Relaxed structures from a DFT study of these cases:
- a top Ga atom (originally bonded to 3 O) carrying 2 acnac (the surface has 2 H on its O atoms; acnac = 4-iminopent-2-en-2-olate) on bare β-Ga2O3(010)
- the reaction Ga(acnac)* + Hacnac(g) → Ga(acnac)2* + H* (on O) (acnac = 4-iminopent-2-en-2-olate) at a top Ga atom (originally bonded to 3 O) on bare β-Ga2O3(010)
- a top Ga atom (originally bonded to 3 O) carrying 1 acnac (the surface has 1 H on its O atoms; acnac = 4-iminopent-2-en-2-olate) on bare β-Ga2O3(010)

They can include metastable forms and reference structures, such as a clean host or a free molecule. Learned potentials proposed many of the starting structures, and made any amorphous part.

A slab (C10Ga48H18N2O74), relaxed in r2SCAN+rVV10 with the first 40 atoms held:
152
Lattice="11.595 0 0 -2.9132 11.8541 0 0 0 27.5" pbc="T T F"
O 1.456 0.069 6.014
O 7.253 0.069 6.014
O 1.499 3.641 6.036
O 7.296 3.641 6.036
O 4.134 3.983 6
O 9.931 3.983 6
O -1.263 7.878 6
O 4.535 7.878 6
O 1.372 8.219 6.035
O 7.17 8.219 6.035
O 1.416 11.791 6.014
O 7.213 11.791 6.014
Ga 1.415 1.8 6.404
Ga 7.213 1.8 6.404
Ga -0.049 4.481 6.366
Ga 5.748 4.481 6.366
Ga 2.92 7.38 6.366
Ga 8.718 7.38 6.366
Ga 1.456 10.06 6.404
Ga 7.253 10.06 6.404
Ga 4.34 0.983 7.488
Ga 10.137 0.983 7.488
Ga 3.006 4.064 7.471
Ga 8.803 4.064 7.471
Ga -0.135 7.796 7.471
Ga 5.663 7.796 7.471
Ga -1.469 10.877 7.488
Ga 4.329 10.877 7.488
O 0.099 5.854 7.574
O 5.896 5.854 7.574
O 2.772 6.006 7.574
O 8.57 6.006 7.574
O 0.068 2.008 7.723
O 5.866 2.008 7.723
O 2.818 2.07 7.684
O 8.616 2.07 7.684
O 0.053 9.79 7.684
O 5.85 9.79 7.684
O 2.803 9.852 7.722
O 8.6 9.852 7.722
O 4.19 4.083 9.049
O 10.005 4.077 9.018
O -1.364 7.792 9.019
O 4.283 0.021 9.122
O 10.097 0.012 9.102
O 1.575 3.884 9.112
O 7.345 3.866 9.128
O 4.475 7.806 9.066
O 1.285 7.988 9.125
O 7.091 7.991 9.124
O -1.414 11.845 9.097
O 4.354 11.806 9.142
Ga 1.34 1.9 9.239
Ga 0.024 4.912 9.184
Ga 5.809 4.922 9.197
Ga 8.617 6.928 9.186
Ga 2.858 6.955 9.189
Ga 1.543 9.972 9.193
Ga 7.322 9.969 9.235
Ga 7.123 1.869 9.292
Ga 3.004 4.044 10.533
Ga 8.828 3.981 10.489
Ga -0.208 7.805 10.478
Ga 10.105 1.033 10.629
O 8.589 2.077 10.59
Ga 5.663 7.846 10.568
O 0.051 9.777 10.631
Ga -1.492 10.886 10.642
Ga 4.3 1.018 10.673
O 0.133 1.882 10.708
O 2.773 2.074 10.659
O 0.049 5.941 10.687
O 5.861 5.949 10.697
O 8.628 5.887 10.676
O 2.841 5.966 10.707
O 5.903 9.802 10.684
O 2.698 9.968 10.727
O 8.529 9.981 10.724
Ga 4.333 10.808 10.695
O 5.943 1.796 10.815
O 10.05 3.94 12.015
O 4.246 4.005 12.027
O -1.353 7.876 12.04
O 1.481 3.917 12.071
O 4.497 7.944 12.136
O 7.259 7.988 12.112
Ga 1.339 9.952 12.081
O 1.552 0.005 12.201
O 9.974 0.047 12.217
O 7.194 3.795 12.187
O 1.486 8.036 12.209
Ga 1.226 1.953 12.312
Ga -0.038 4.975 12.302
Ga 5.771 4.999 12.31
Ga 8.717 6.843 12.277
Ga 2.986 6.908 12.32
Ga 7.408 9.987 12.285
O 1.317 11.824 12.261
O 4.322 11.781 12.305
Ga 6.866 1.867 12.545
H 4.91 11.349 12.945
Ga 8.7 4.04 13.308
Ga 2.923 4.159 13.342
Ga -0.019 7.737 13.354
Ga 5.883 7.793 13.45
Ga 10.082 1.215 13.648
Ga 4.06 1.112 13.74
O 8.537 2.233 13.731
O 2.732 2.378 13.706
O 8.711 5.776 13.735
O 0.144 9.583 13.675
Ga -1.26 10.806 13.722
O 0.086 1.961 13.762
O 2.881 5.875 13.803
O 0.003 6.015 13.79
O 5.814 6.033 13.785
O 6.119 9.624 13.787
O 8.648 10.127 13.805
O 5.681 1.794 13.95
O 2.671 0.119 14.861
H 2.134 0.924 14.985
O 9.916 0.178 15.31
Ga 7.326 9.932 15.26
O 7.285 7.966 15.507
H 7.062 5.486 15.596
H -0.502 2.396 16.002
H 9.397 2.86 15.974
C 8.141 7.232 16.127
C 9.704 0.826 16.45
C 7.741 5.818 16.381
C 10.135 2.254 16.508
H 8.615 5.173 16.458
N 8.843 10.089 16.525
N 5.823 9.933 16.611
C 9.336 7.733 16.651
H 5.298 9.069 16.694
H -0.016 9.986 16.737
C -1.944 9.089 16.84
H -2.374 10.998 16.767
H -1.561 7.008 17.043
H 7.214 5.79 17.342
C 9.082 0.247 17.521
H 10.183 2.607 17.537
C -0.62 9.434 17.463
C 5.55 10.817 17.518
H -0.074 8.546 17.773
H -0.765 10.085 18.328
H 8.928 0.87 18.391
H 3.682 11.198 18.47
H 4.204 9.504 18.568
C 4.544 10.538 18.594
H 4.971 10.748 19.576
